Relaxed crystal structures

La3SnS3 (C2), relaxed in r2SCAN+rVV10:
{"group": "I2", "cell": {"a": 8.713, "b": 9.096, "c": 9.188, "beta": 86.1}, "sites": [["La", "2a", 0, 0.39, 0], ["La", "2b", 0, 0.6242, 0.5], ["La", "4c", 0.1364, 0.9922, 0.27], ["La", "4c", 0.7528, 0.2435, 0.3857], ["Sn", "4c", 0.8514, 0.0777, 0.0674], ["S", "4c", 0.6698, 0.4263, 0.0757], ["S", "4c", 0.0704, 0.3274, 0.3216], ["S", "4c", 0.4306, 0.1746, 0.3203]]}

Ac3SnS3 (C2), relaxed in r2SCAN+rVV10:
{"group": "I2", "cell": {"a": 8.996, "b": 9.417, "c": 9.516, "beta": 85.95}, "sites": [["Ac", "2a", 0, 0.39, 0], ["Ac", "2b", 0, 0.6238, 0.5], ["Ac", "4c", 0.1353, 0.9937, 0.2687], ["Ac", "4c", 0.7517, 0.2463, 0.384], ["Sn", "4c", 0.8533, 0.0793, 0.0667], ["S", "4c", 0.6693, 0.4285, 0.0747], ["S", "4c", 0.0716, 0.3293, 0.3228], ["S", "4c", 0.4302, 0.1747, 0.3206]]}

Ac2ThSnS3 (Cc), relaxed in r2SCAN+rVV10:
{"group": "Cc", "cell": {"a": 9.255, "b": 13.062, "c": 7.8, "beta": 125.85}, "sites": [["Th", "4a", 0.75, 0.8715, 0.25], ["Ac", "4a", 0.9508, 0.1865, 0.3907], ["Ac", "4a", 0.2968, 0.0654, 0.1168], ["Sn", "4a", 0.5847, 0.0738, 0.0024], ["S", "4a", -0.0096, 0.0005, 0.1443], ["S", "4a", 0.0949, 0.7477, 0.3633], ["S", "4a", 0.3232, 0.1828, 0.4869]]}

ThSn2S4 (I-42d), relaxed in r2SCAN+rVV10:
{"group": "I-42d", "cell": {"a": 8.647, "c": 8.648}, "sites": [["Th", "4a", 0, 0, 0], ["Sn", "8d", 0.6449, 0.25, 0.125], ["S", "16e", 0.0672, 0.8163, 0.2965]]}

Ac3SnS3 (R32), relaxed in r2SCAN+rVV10:
{"group": "R32", "cell": {"a": 14.398, "c": 7.221}, "sites": [["Ac", "9d", 0.2031, 0, 0], ["Ac", "9e", 0.8041, 0, 0.5], ["Sn", "6c", 0, 0, 0.223], ["S", "9d", 0.4469, 0, 0], ["S", "9e", 0.5545, 0, 0.5]]}
